Relaxed structures from a DFT study of Sn on Mo's site in free-standing monolayer 2H-MoSe2

They can include metastable forms and reference structures, such as a clean host or a free molecule. Learned potentials proposed many of the starting structures, and made any amorphous part.

A slab (Mo35Se72Sn, net moment 2 μB), relaxed in HSE06:
108
Lattice="19.6876 0 0 -9.8438 17.05 0 0 0 19" pbc="T T F"
Se 9.849 1.897 7.847
Se 13.117 1.895 7.849
Se 0.008 2.061 7.835
Se 8.212 4.741 7.848
Se 14.762 4.741 7.849
Se -1.653 4.813 7.819
Se 1.668 4.794 7.835
Se -3.285 7.594 7.847
Se 3.286 7.596 7.841
Se 6.568 7.581 7.848
Se 13.125 7.578 7.846
Se -4.91 10.408 7.847
Se -1.638 10.421 7.844
Se 1.632 10.419 7.844
Se 4.904 10.402 7.845
Se 8.2 10.413 7.849
Se 11.487 10.414 7.85
Se -6.502 13.213 7.819
Se 3.25 13.243 7.849
Se 6.489 13.198 7.818
Se -0.004 13.253 7.844
Se -8.052 16.026 7.834
Se 8.031 16.003 7.847
Se -4.858 16.097 7.835
Se -1.622 16.097 7.841
Se 1.616 16.096 7.845
Se 4.83 16.071 7.818
Se 3.323 1.918 7.853
Se 6.588 1.898 7.851
Se 16.415 1.89 7.878
Se 11.486 4.739 7.851
Se 4.938 4.756 7.851
Se 0.004 7.597 7.851
Se 9.847 7.579 7.851
Se -3.262 13.254 7.851
Se 9.844 13.271 7.878
Sn 0.036 0.019 9.5
Mo 3.413 0.03 9.5
Mo 9.842 0 9.5
Mo 8.22 2.849 9.5
Mo 11.485 2.841 9.5
Mo 14.751 2.849 9.5
Mo 1.732 2.939 9.5
Mo 4.953 2.859 9.5
Mo -1.668 2.99 9.5
Mo -3.284 5.708 9.5
Mo -0.001 5.707 9.5
Mo 3.292 5.724 9.5
Mo 6.577 5.694 9.5
Mo 9.849 5.686 9.5
Mo 13.126 5.69 9.5
Mo -1.642 8.537 9.5
Mo 1.646 8.536 9.5
Mo 4.921 8.523 9.5
Mo 8.203 8.526 9.5
Mo 11.49 8.523 9.5
Mo 14.764 8.524 9.5
Mo 6.534 11.342 9.5
Mo -6.542 11.352 9.5
Mo -3.271 11.359 9.5
Mo -0.004 11.364 9.5
Mo 3.266 11.354 9.5
Mo 9.842 11.351 9.5
Mo -8.087 14.11 9.5
Mo 8.076 14.088 9.5
Mo -4.901 14.195 9.5
Mo -1.628 14.207 9.5
Mo 1.622 14.202 9.5
Mo 4.884 14.186 9.5
Mo -3.24 17.039 9.5
Mo 3.245 17.038 9.5
Mo 6.395 17.001 9.499
Se 3.323 1.918 11.147
Se 6.588 1.898 11.148
Se 16.415 1.89 11.122
Se 11.486 4.739 11.149
Se 4.938 4.756 11.148
Se 0.004 7.597 11.148
Se 9.847 7.579 11.149
Se -3.262 13.254 11.149
Se 9.844 13.271 11.122
Se 9.849 1.897 11.152
Se 13.117 1.895 11.151
Se 0.009 2.062 11.165
Se 8.212 4.741 11.151
Se 14.762 4.741 11.15
Se -1.652 4.813 11.181
Se 1.668 4.793 11.164
Se -3.285 7.594 11.153
Se 3.286 7.596 11.158
Se 6.568 7.581 11.152
Se 13.125 7.578 11.154
Se -4.91 10.408 11.153
Se -1.638 10.42 11.156
Se 1.632 10.419 11.156
Se 4.904 10.402 11.155
Se 8.2 10.413 11.151
Se 11.487 10.414 11.151
Se -6.501 13.213 11.181
Se 3.25 13.243 11.151
Se 6.489 13.198 11.182
Se -0.004 13.253 11.156
Se -8.053 16.027 11.166
Se 8.031 16.003 11.152
Se -4.858 16.097 11.165
Se -1.622 16.097 11.158
Se 1.616 16.096 11.155
Se 4.831 16.071 11.182

A slab (Mo35Se72Sn), relaxed in HSE06:
108
Lattice="19.6876 0 0 -9.8438 17.05 0 0 0 19" pbc="T T F"
Se 6.555 1.893 7.85
Se 9.838 1.896 7.846
Se -0.009 2.11 7.846
Se 4.917 4.73 7.85
Se 11.477 4.738 7.848
Se -1.668 4.818 7.831
Se 1.649 4.847 7.803
Se -3.285 7.606 7.839
Se -0.003 7.615 7.849
Se 6.561 7.572 7.846
Se 9.842 7.57 7.848
Se 13.123 7.576 7.849
Se -4.899 10.402 7.839
Se -1.628 10.427 7.845
Se 1.644 10.43 7.843
Se 4.914 10.413 7.843
Se -6.506 13.196 7.831
Se -3.25 13.24 7.849
Se 6.539 13.225 7.835
Se 0.011 13.259 7.843
Se -8.02 15.986 7.846
Se 8.109 16.048 7.838
Se -4.821 16.055 7.803
Se 1.631 16.099 7.843
Se 4.878 16.1 7.835
Se 3.228 1.863 7.895
Se 13.105 1.897 7.852
Se 16.373 1.919 7.854
Se 8.197 4.732 7.853
Se 14.754 4.756 7.852
Se 3.288 7.6 7.851
Se 8.196 10.4 7.852
Se 11.496 10.399 7.852
Se 9.848 13.219 7.854
Se 3.28 13.26 7.854
Se -1.618 16.097 7.851
Sn 0.008 0.003 9.497
Mo 9.85 0.003 9.5
Mo 16.303 0.023 9.499
Mo 4.921 2.841 9.5
Mo 8.196 2.832 9.5
Mo 11.468 2.846 9.5
Mo 14.74 2.858 9.499
Mo 17.947 2.971 9.499
Mo 1.641 3.053 9.5
Mo -3.29 5.738 9.5
Mo 0.007 5.728 9.5
Mo 3.277 5.703 9.5
Mo 6.551 5.681 9.5
Mo 9.839 5.68 9.5
Mo 13.114 5.689 9.5
Mo -4.917 8.528 9.5
Mo -1.646 8.545 9.5
Mo 1.643 8.548 9.5
Mo 4.928 8.528 9.5
Mo 8.199 8.508 9.5
Mo 11.485 8.512 9.5
Mo -6.521 11.331 9.5
Mo 6.54 11.348 9.5
Mo 9.846 11.336 9.5
Mo -3.267 11.352 9.5
Mo 0.009 11.372 9.5
Mo 3.28 11.362 9.5
Mo 8.173 14.107 9.499
Mo 11.545 14.058 9.499
Mo -4.88 14.192 9.5
Mo -1.62 14.198 9.5
Mo 1.636 14.209 9.5
Mo 4.919 14.206 9.499
Mo -6.38 16.945 9.5
Mo -3.265 17.036 9.5
Mo 3.254 17.039 9.499
Se 3.228 1.863 11.104
Se 13.105 1.897 11.147
Se 16.373 1.918 11.144
Se 8.198 4.732 11.147
Se 14.755 4.756 11.147
Se 3.288 7.6 11.149
Se 8.196 10.4 11.147
Se 11.496 10.399 11.147
Se 9.848 13.219 11.145
Se 3.28 13.26 11.146
Se -1.618 16.097 11.149
Se 6.555 1.893 11.15
Se 9.838 1.896 11.153
Se -0.009 2.109 11.152
Se 4.917 4.73 11.15
Se 11.477 4.738 11.151
Se -1.668 4.818 11.168
Se 1.649 4.846 11.197
Se -3.285 7.606 11.16
Se -0.003 7.615 11.151
Se 6.561 7.572 11.154
Se 9.842 7.57 11.151
Se 13.123 7.576 11.151
Se -4.9 10.402 11.16
Se -1.628 10.427 11.155
Se 1.644 10.43 11.157
Se 4.914 10.413 11.156
Se -6.506 13.196 11.168
Se -3.25 13.24 11.151
Se 6.539 13.225 11.164
Se 0.011 13.259 11.157
Se -8.021 15.987 11.152
Se 8.11 16.049 11.159
Se -4.822 16.055 11.197
Se 1.632 16.099 11.156
Se 4.879 16.1 11.164

A slab (Mo35Se72Sn), relaxed in HSE06:
108
Lattice="19.6876 0 0 -9.8438 17.05 0 0 0 19" pbc="T T F"
Se 9.848 1.897 7.848
Se 13.117 1.894 7.849
Se 0.004 2.064 7.834
Se 8.212 4.741 7.849
Se 14.762 4.742 7.85
Se -1.653 4.815 7.82
Se 1.667 4.793 7.836
Se -3.285 7.595 7.847
Se 3.286 7.595 7.842
Se 6.567 7.58 7.848
Se 13.125 7.578 7.847
Se -4.909 10.408 7.847
Se -1.637 10.421 7.844
Se 1.633 10.419 7.845
Se 4.904 10.402 7.845
Se 8.2 10.412 7.85
Se 11.488 10.413 7.85
Se -6.5 13.21 7.82
Se 6.49 13.198 7.817
Se -0.004 13.254 7.845
Se -8.053 16.022 7.834
Se 8.035 16.005 7.848
Se -4.859 16.096 7.836
Se -1.623 16.097 7.842
Se 1.617 16.096 7.845
Se 4.832 16.071 7.817
Se 3.321 1.917 7.853
Se 6.587 1.898 7.852
Se 16.413 1.89 7.878
Se 11.486 4.738 7.851
Se 4.937 4.755 7.852
Se 0.004 7.598 7.851
Se 9.846 7.578 7.851
Se 3.251 13.243 7.85
Se -3.262 13.254 7.851
Se 9.844 13.269 7.878
Sn 0.04 0.022 9.499
Mo 3.411 0.029 9.5
Mo 9.842 0 9.5
Mo 8.219 2.848 9.5
Mo 11.484 2.841 9.5
Mo 14.751 2.849 9.5
Mo 1.73 2.938 9.5
Mo 4.952 2.859 9.5
Mo -1.669 2.992 9.5
Mo -3.285 5.71 9.5
Mo -0.002 5.709 9.5
Mo 3.292 5.723 9.5
Mo 6.576 5.694 9.5
Mo 9.848 5.686 9.5
Mo 13.126 5.689 9.5
Mo -4.923 8.524 9.5
Mo -1.641 8.538 9.5
Mo 1.646 8.536 9.5
Mo 4.921 8.523 9.5
Mo 8.203 8.525 9.5
Mo 11.49 8.523 9.5
Mo -6.541 11.35 9.5
Mo 6.534 11.342 9.5
Mo 9.844 11.35 9.5
Mo -3.27 11.359 9.5
Mo -0.003 11.365 9.501
Mo 3.267 11.354 9.5
Mo -8.087 14.108 9.5
Mo 8.077 14.085 9.5
Mo -4.9 14.194 9.5
Mo -1.627 14.207 9.501
Mo 1.623 14.202 9.5
Mo 4.886 14.187 9.5
Mo -3.242 17.039 9.5
Mo 3.246 17.037 9.5
Mo 6.393 17.002 9.499
Se 3.321 1.917 11.147
Se 6.586 1.898 11.149
Se 16.414 1.89 11.122
Se 11.486 4.738 11.15
Se 4.937 4.755 11.149
Se 0.004 7.598 11.149
Se 9.846 7.578 11.15
Se -3.262 13.254 11.15
Se 9.843 13.27 11.122
Se 9.848 1.897 11.153
Se 13.117 1.894 11.151
Se 0.005 2.063 11.166
Se 8.212 4.741 11.152
Se 14.762 4.742 11.151
Se -1.653 4.815 11.181
Se 1.667 4.793 11.164
Se -3.285 7.595 11.154
Se 3.286 7.595 11.158
Se 6.567 7.58 11.153
Se 13.125 7.577 11.154
Se -4.909 10.408 11.154
Se -1.637 10.421 11.157
Se 1.633 10.419 11.156
Se 4.905 10.402 11.156
Se 8.2 10.412 11.151
Se 11.488 10.413 11.151
Se -6.5 13.21 11.181
Se 3.252 13.244 11.151
Se 6.49 13.199 11.183
Se -0.004 13.254 11.156
Se -8.054 16.022 11.166
Se 8.035 16.005 11.151
Se -4.86 16.096 11.164
Se -1.623 16.097 11.159
Se 1.617 16.096 11.156
Se 4.832 16.071 11.183

A slab (Mo35Se72Sn, charge -1, net moment 1 μB), relaxed in r2SCAN+rVV10:
108
Lattice="19.822 0 0 -9.911 17.1663 0 0 0 19" pbc="T T F"
Se 6.624 1.906 7.846
Se 9.918 1.905 7.842
Se 13.22 1.902 7.844
Se 0.012 2.091 7.84
Se 1.677 4.846 7.823
Se 4.965 4.782 7.846
Se 8.266 4.767 7.844
Se 11.57 4.764 7.845
Se 14.874 4.766 7.844
Se -1.659 4.863 7.807
Se 6.61 7.627 7.843
Se 9.916 7.623 7.843
Se 13.22 7.624 7.842
Se -3.305 7.651 7.84
Se 0.005 7.662 7.842
Se 3.309 7.654 7.834
Se -4.94 10.48 7.836
Se -1.648 10.497 7.837
Se 1.644 10.495 7.837
Se 4.937 10.473 7.834
Se 8.251 10.475 7.846
Se 11.573 10.476 7.846
Se -6.566 13.308 7.825
Se -3.289 13.343 7.846
Se -0.003 13.345 7.836
Se 3.278 13.331 7.842
Se 6.554 13.291 7.824
Se -8.136 16.141 7.834
Se 8.106 16.111 7.841
Se -4.895 16.198 7.824
Se -1.635 16.204 7.837
Se 1.632 16.203 7.84
Se 4.869 16.171 7.807
Se 3.326 1.919 7.856
Se 16.551 1.888 7.881
Se 9.911 13.324 7.854
Mo 3.432 0.001 9.5
Mo 4.976 2.872 9.5
Mo 8.274 2.86 9.5
Mo 11.569 2.854 9.5
Mo 14.867 2.86 9.5
Mo -1.665 3.038 9.5
Mo 1.732 2.991 9.5
Mo 6.617 5.726 9.5
Mo 9.918 5.718 9.5
Mo 13.224 5.72 9.5
Mo -3.301 5.754 9.5
Mo 0.002 5.765 9.5
Mo 3.312 5.77 9.5
Mo -4.953 8.585 9.5
Mo -1.651 8.602 9.5
Mo 1.658 8.602 9.5
Mo 4.953 8.585 9.5
Mo 8.26 8.572 9.5
Mo 11.571 8.57 9.5
Mo -6.575 11.424 9.5
Mo -3.293 11.435 9.5
Mo -0.002 11.446 9.5
Mo 3.291 11.429 9.5
Mo 6.569 11.413 9.5
Mo 9.911 11.419 9.5
Mo 8.19 14.17 9.5
Mo 11.622 14.192 9.5
Mo -4.936 14.294 9.5
Mo -1.639 14.301 9.5
Mo 1.636 14.295 9.5
Mo 4.919 14.282 9.5
Mo -3.27 17.149 9.5
Mo 3.276 17.148 9.5
Mo 6.448 17.087 9.499
Sn -9.895 17.159 9.499
Mo 0 17.162 9.5
Se 3.326 1.92 11.145
Se 16.551 1.887 11.118
Se 9.911 13.323 11.146
Se 6.624 1.906 11.153
Se 9.918 1.906 11.158
Se 13.219 1.902 11.156
Se 0.012 2.09 11.16
Se 1.677 4.846 11.177
Se 4.965 4.782 11.154
Se 8.267 4.767 11.156
Se 11.57 4.764 11.154
Se 14.874 4.766 11.155
Se -1.659 4.863 11.193
Se 6.611 7.627 11.157
Se 9.916 7.623 11.156
Se 13.22 7.624 11.158
Se -3.305 7.651 11.16
Se 0.005 7.662 11.157
Se 3.309 7.654 11.165
Se -4.94 10.48 11.163
Se -1.648 10.496 11.163
Se 1.644 10.495 11.163
Se 4.937 10.474 11.166
Se 8.251 10.475 11.153
Se 11.573 10.476 11.153
Se -6.566 13.307 11.175
Se -3.289 13.343 11.154
Se -0.003 13.345 11.163
Se 3.278 13.331 11.157
Se 6.554 13.291 11.175
Se -8.137 16.142 11.166
Se 8.107 16.112 11.157
Se -4.895 16.198 11.176
Se -1.635 16.205 11.163
Se 1.632 16.203 11.16
Se 4.87 16.172 11.192

A slab (Mo35Se72Sn, charge -1, net moment 3 μB), relaxed in r2SCAN+rVV10:
108
Lattice="19.822 0 0 -9.911 17.1663 0 0 0 19" pbc="T T F"
Se 6.629 1.91 7.847
Se 9.919 1.911 7.842
Se 13.22 1.904 7.845
Se 0.008 2.069 7.837
Se 1.676 4.837 7.827
Se 4.969 4.786 7.847
Se 8.27 4.774 7.843
Se 11.572 4.77 7.846
Se 14.875 4.769 7.845
Se -1.657 4.875 7.79
Se 3.309 7.649 7.835
Se 6.615 7.634 7.842
Se 9.918 7.635 7.846
Se 13.219 7.631 7.841
Se -3.305 7.651 7.84
Se 0.007 7.661 7.843
Se -4.937 10.479 7.84
Se -1.647 10.493 7.835
Se 1.64 10.49 7.835
Se 4.934 10.468 7.84
Se 8.259 10.495 7.846
Se 11.568 10.496 7.845
Se -6.519 13.294 7.792
Se -3.273 13.341 7.843
Se -0.006 13.341 7.835
Se 3.257 13.324 7.84
Se 6.508 13.277 7.799
Se -8.113 16.136 7.836
Se 8.08 16.108 7.843
Se -4.884 16.198 7.827
Se -1.633 16.207 7.835
Se 1.622 16.204 7.839
Se 4.841 16.162 7.797
Se 3.332 1.923 7.855
Se 16.555 1.881 7.893
Se 9.907 13.394 7.893
Sn 0.021 0.01 9.499
Mo 3.441 0.006 9.5
Mo 9.906 0 9.5
Mo 4.981 2.876 9.5
Mo 8.277 2.867 9.5
Mo 11.569 2.859 9.5
Mo 14.863 2.865 9.5
Mo 1.726 2.977 9.5
Mo -1.66 3.076 9.5
Mo 6.622 5.733 9.5
Mo 9.92 5.727 9.5
Mo 13.224 5.728 9.5
Mo -3.297 5.755 9.5
Mo 0.002 5.764 9.5
Mo 3.311 5.765 9.5
Mo -4.952 8.585 9.5
Mo -1.65 8.602 9.5
Mo 1.659 8.601 9.5
Mo 4.954 8.578 9.5
Mo 8.261 8.589 9.5
Mo 11.573 8.587 9.5
Mo -6.575 11.433 9.5
Mo -3.287 11.436 9.5
Mo -0.004 11.442 9.5
Mo 3.28 11.426 9.5
Mo 6.571 11.419 9.5
Mo 9.913 11.437 9.5
Mo -8.079 14.191 9.5
Mo 8.074 14.185 9.5
Mo -4.918 14.285 9.5
Mo -1.633 14.302 9.5
Mo 1.625 14.293 9.5
Mo 4.894 14.269 9.5
Mo 3.264 17.146 9.5
Mo 6.411 17.065 9.5
Mo -3.262 17.151 9.5
Se 3.332 1.923 11.145
Se 16.555 1.881 11.107
Se 9.906 13.394 11.108
Se 6.629 1.91 11.153
Se 9.92 1.911 11.158
Se 13.219 1.904 11.155
Se 0.007 2.07 11.163
Se 1.675 4.837 11.173
Se 4.969 4.785 11.153
Se 8.271 4.774 11.157
Se 11.572 4.77 11.154
Se 14.875 4.769 11.155
Se -1.657 4.876 11.21
Se 3.308 7.649 11.166
Se 6.615 7.634 11.159
Se 9.918 7.635 11.154
Se 13.219 7.631 11.159
Se -3.305 7.651 11.16
Se 0.007 7.661 11.157
Se -4.937 10.479 11.16
Se -1.647 10.493 11.165
Se 1.64 10.49 11.165
Se 4.934 10.469 11.161
Se 8.259 10.495 11.155
Se 11.568 10.496 11.155
Se -6.518 13.293 11.209
Se -3.273 13.341 11.157
Se -0.006 13.341 11.165
Se 3.257 13.324 11.16
Se 6.508 13.277 11.202
Se -8.114 16.137 11.163
Se 8.081 16.108 11.156
Se -4.884 16.198 11.173
Se -1.633 16.207 11.165
Se 1.622 16.204 11.161
Se 4.842 16.163 11.202

A slab (Mo35Se72Sn, charge -1, net moment 1 μB), relaxed in HSE06:
108
Lattice="19.6876 0 0 -9.8438 17.05 0 0 0 19" pbc="T T F"
Se 9.849 1.894 7.849
Se 0.007 2.083 7.848
Se -1.651 4.835 7.813
Se 1.664 4.816 7.83
Se -3.284 7.602 7.847
Se 0.003 7.611 7.85
Se 3.285 7.604 7.842
Se 13.128 7.574 7.849
Se -4.907 10.41 7.844
Se -1.637 10.426 7.844
Se 1.632 10.425 7.845
Se 4.902 10.404 7.842
Se -6.518 13.216 7.83
Se 3.255 13.243 7.85
Se 6.507 13.202 7.831
Se -0.004 13.256 7.844
Se -8.076 16.03 7.839
Se 8.044 16.004 7.846
Se -4.859 16.087 7.83
Se -1.624 16.095 7.844
Se 1.618 16.094 7.847
Se 4.831 16.063 7.812
Se 3.305 1.908 7.864
Se 6.579 1.893 7.854
Se 13.126 1.891 7.852
Se 16.434 1.879 7.891
Se 8.209 4.736 7.851
Se 11.489 4.734 7.853
Se 14.77 4.738 7.852
Se 4.93 4.751 7.854
Se 6.564 7.577 7.85
Se 9.847 7.573 7.851
Se 8.194 10.405 7.853
Se 11.494 10.406 7.854
Se 9.844 13.234 7.863
Se -3.267 13.253 7.853
Mo 3.417 -0.002 9.5
Mo 8.217 2.842 9.5
Mo 11.488 2.836 9.5
Mo 14.76 2.845 9.5
Mo 4.944 2.854 9.5
Mo -1.657 3.026 9.5
Mo 1.718 2.975 9.5
Mo -3.282 5.72 9.5
Mo -0.002 5.728 9.5
Mo 3.288 5.734 9.5
Mo 6.57 5.689 9.5
Mo 9.848 5.681 9.5
Mo 13.132 5.684 9.5
Mo -4.921 8.529 9.5
Mo -1.641 8.546 9.5
Mo 1.646 8.545 9.5
Mo 4.918 8.528 9.5
Mo 8.203 8.516 9.5
Mo 11.491 8.513 9.5
Mo -6.53 11.346 9.5
Mo 6.523 11.336 9.5
Mo 9.844 11.341 9.5
Mo -3.271 11.358 9.5
Mo -0.003 11.369 9.5
Mo 3.267 11.354 9.5
Mo -8.136 14.092 9.5
Mo 8.13 14.076 9.5
Mo -4.902 14.197 9.501
Mo -1.628 14.204 9.5
Mo 1.623 14.199 9.5
Mo 4.883 14.189 9.5
Sn -9.829 17.042 9.498
Mo -3.246 17.033 9.5
Mo -0.002 17.048 9.5
Mo 3.25 17.033 9.5
Mo 6.396 16.971 9.499
Se 3.304 1.908 11.136
Se 6.579 1.894 11.147
Se 13.126 1.891 11.149
Se 16.434 1.878 11.109
Se 8.209 4.736 11.149
Se 11.489 4.734 11.147
Se 14.77 4.738 11.149
Se 4.929 4.751 11.147
Se 9.847 7.573 11.149
Se 8.194 10.406 11.147
Se 11.494 10.406 11.146
Se 9.844 13.234 11.137
Se -3.267 13.253 11.148
Se 9.849 1.894 11.152
Se 0.007 2.083 11.152
Se -1.651 4.835 11.188
Se 1.664 4.815 11.17
Se -3.284 7.602 11.153
Se 0.004 7.611 11.15
Se 3.285 7.604 11.158
Se 6.564 7.577 11.15
Se 13.128 7.574 11.151
Se -4.907 10.41 11.157
Se -1.637 10.426 11.157
Se 1.632 10.425 11.156
Se 4.902 10.404 11.159
Se -6.518 13.216 11.171
Se 3.255 13.243 11.151
Se 6.508 13.203 11.169
Se -0.004 13.256 11.157
Se -8.077 16.03 11.161
Se 8.045 16.004 11.151
Se -4.859 16.087 11.172
Se -1.624 16.095 11.157
Se 1.619 16.094 11.153
Se 4.832 16.063 11.187

A slab (Mo35Se72Sn, charge -2), relaxed in r2SCAN+rVV10:
108
Lattice="19.822 0 0 -9.911 17.1663 0 0 0 19" pbc="T T F"
Se 6.613 1.9 7.847
Se 9.909 1.903 7.844
Se 13.205 1.9 7.848
Se -0.004 2.069 7.846
Se -1.669 4.842 7.82
Se 1.665 4.84 7.82
Se 4.953 4.776 7.847
Se 8.257 4.766 7.845
Se 11.561 4.766 7.845
Se 14.865 4.776 7.847
Se 6.603 7.629 7.843
Se 9.909 7.628 7.845
Se 13.215 7.629 7.843
Se -3.306 7.652 7.835
Se -0.002 7.654 7.843
Se 3.302 7.651 7.835
Se -4.937 10.478 7.835
Se -1.646 10.493 7.836
Se 1.643 10.493 7.836
Se 4.934 10.478 7.836
Se 8.249 10.485 7.848
Se 11.57 10.484 7.848
Se -6.553 13.3 7.821
Se -3.283 13.337 7.844
Se -0.002 13.342 7.836
Se 3.279 13.337 7.844
Se 6.55 13.301 7.821
Se -8.115 16.128 7.842
Se 8.113 16.13 7.844
Se -4.885 16.187 7.82
Se -1.634 16.199 7.836
Se 1.63 16.199 7.836
Se 4.881 16.187 7.82
Se 3.306 1.909 7.863
Se 16.511 1.909 7.864
Se 9.909 13.343 7.862
Mo 4.963 2.865 9.499
Mo 8.262 2.857 9.499
Mo 11.556 2.857 9.5
Mo 14.854 2.865 9.5
Mo -1.714 2.996 9.5
Mo 1.709 2.994 9.5
Mo 6.606 5.726 9.499
Mo 9.909 5.72 9.499
Mo 13.212 5.726 9.499
Mo -3.304 5.767 9.499
Mo -0.002 5.757 9.499
Mo 3.3 5.766 9.499
Mo -4.951 8.586 9.499
Mo -1.655 8.601 9.499
Mo 1.652 8.601 9.499
Mo 4.947 8.586 9.499
Mo 8.253 8.578 9.499
Mo 11.565 8.578 9.499
Mo -6.569 11.421 9.5
Mo -3.29 11.431 9.499
Mo -0.002 11.443 9.499
Mo 3.287 11.432 9.499
Mo 6.566 11.422 9.5
Mo 9.909 11.431 9.5
Mo -8.175 14.184 9.501
Mo 8.173 14.185 9.501
Mo -4.926 14.285 9.5
Mo -1.636 14.296 9.5
Mo 1.633 14.296 9.5
Mo 4.922 14.286 9.5
Mo -6.461 17.148 9.5
Mo -3.267 17.14 9.5
Mo 3.263 17.14 9.5
Mo 6.457 17.148 9.501
Mo -0.002 17.156 9.5
Sn 9.912 17.158 9.5
Se 3.307 1.909 11.137
Se 16.511 1.909 11.137
Se 9.909 13.342 11.139
Se 6.613 1.901 11.152
Se 9.909 1.903 11.156
Se 13.204 1.901 11.152
Se -0.003 2.069 11.155
Se -1.669 4.842 11.179
Se 1.665 4.841 11.179
Se 4.953 4.776 11.151
Se 8.257 4.766 11.153
Se 11.561 4.767 11.154
Se 14.865 4.777 11.152
Se 6.603 7.629 11.155
Se 9.909 7.628 11.154
Se 13.215 7.629 11.155
Se -3.306 7.652 11.163
Se -0.002 7.655 11.155
Se 3.302 7.651 11.163
Se -4.937 10.477 11.163
Se -1.646 10.493 11.162
Se 1.643 10.493 11.162
Se 4.934 10.477 11.163
Se 8.249 10.484 11.152
Se 11.57 10.484 11.152
Se -6.553 13.299 11.179
Se -3.283 13.336 11.155
Se -0.002 13.341 11.163
Se 3.279 13.337 11.155
Se 6.55 13.3 11.179
Se -8.116 16.128 11.159
Se 8.113 16.131 11.157
Se -4.885 16.187 11.18
Se -1.634 16.199 11.163
Se 1.629 16.199 11.164
Se 4.88 16.187 11.18

A slab (Mo35Se72Sn, charge -2), relaxed in HSE06:
108
Lattice="19.6876 0 0 -9.8438 17.05 0 0 0 19" pbc="T T F"
Se -1.657 4.809 7.828
Se 1.658 4.808 7.828
Se -3.281 7.601 7.843
Se 3.282 7.601 7.843
Se -4.902 10.408 7.843
Se -1.634 10.423 7.844
Se 1.634 10.423 7.844
Se 4.902 10.407 7.843
Se -6.509 13.211 7.829
Se 6.508 13.21 7.829
Se -0.001 13.252 7.844
Se -8.057 16.018 7.848
Se 8.056 16.019 7.849
Se -4.851 16.081 7.828
Se -1.621 16.091 7.843
Se 1.619 16.09 7.843
Se 4.849 16.079 7.827
Se 3.293 1.901 7.87
Se 6.573 1.889 7.855
Se 9.844 1.892 7.851
Se 13.115 1.889 7.855
Se 16.397 1.899 7.871
Se -0.001 2.06 7.851
Se 4.924 4.747 7.855
Se 8.204 4.736 7.852
Se 11.485 4.736 7.852
Se 14.765 4.747 7.855
Se 0 7.602 7.851
Se 6.561 7.578 7.851
Se 9.844 7.577 7.852
Se 13.127 7.578 7.851
Se 8.194 10.412 7.855
Se 11.494 10.412 7.855
Se -3.261 13.249 7.852
Se 3.26 13.248 7.852
Se 9.844 13.248 7.87
Mo 4.936 2.85 9.5
Mo 8.21 2.84 9.5
Mo 11.478 2.84 9.5
Mo 14.752 2.849 9.5
Mo -1.705 2.976 9.5
Mo 1.707 2.973 9.5
Mo -3.281 5.73 9.5
Mo 0 5.718 9.5
Mo 3.281 5.729 9.5
Mo 6.566 5.689 9.5
Mo 9.844 5.683 9.5
Mo 13.123 5.689 9.5
Mo -4.915 8.529 9.5
Mo -1.642 8.543 9.5
Mo 1.643 8.543 9.5
Mo 4.915 8.528 9.5
Mo 8.2 8.519 9.5
Mo 11.489 8.519 9.5
Mo -6.522 11.344 9.5
Mo 6.522 11.343 9.5
Mo 9.844 11.35 9.5
Mo -3.267 11.355 9.5
Mo 0 11.366 9.5
Mo 3.266 11.355 9.5
Mo -8.122 14.084 9.501
Mo 8.122 14.085 9.5
Mo -4.893 14.191 9.501
Mo -1.624 14.2 9.5
Mo 1.623 14.2 9.5
Mo 4.891 14.19 9.5
Sn -9.843 17.047 9.499
Mo -6.414 17.041 9.5
Mo -3.241 17.026 9.5
Mo 0 17.042 9.5
Mo 3.24 17.025 9.5
Mo 6.413 17.038 9.5
Se 3.293 1.901 11.131
Se 6.574 1.889 11.146
Se 9.844 1.892 11.149
Se 13.115 1.889 11.145
Se 16.397 1.899 11.128
Se -0.001 2.061 11.149
Se 4.924 4.748 11.146
Se 8.204 4.736 11.148
Se 11.485 4.736 11.147
Se 14.765 4.747 11.145
Se 0 7.602 11.148
Se 6.561 7.578 11.149
Se 9.844 7.577 11.148
Se 13.127 7.578 11.149
Se 8.194 10.411 11.145
Se 11.494 10.412 11.145
Se -3.261 13.248 11.149
Se 3.26 13.248 11.148
Se 9.843 13.248 11.131
Se 8.057 16.019 11.149
Se -1.657 4.809 11.172
Se 1.657 4.808 11.171
Se -3.281 7.601 11.157
Se 3.281 7.601 11.157
Se -4.902 10.407 11.157
Se -1.634 10.423 11.156
Se 1.633 10.423 11.156
Se 4.902 10.407 11.157
Se -6.508 13.21 11.172
Se 6.508 13.21 11.172
Se 0 13.252 11.156
Se -8.058 16.019 11.151
Se -4.851 16.081 11.173
Se -1.621 16.091 11.157
Se 1.619 16.09 11.157
Se 4.849 16.08 11.172
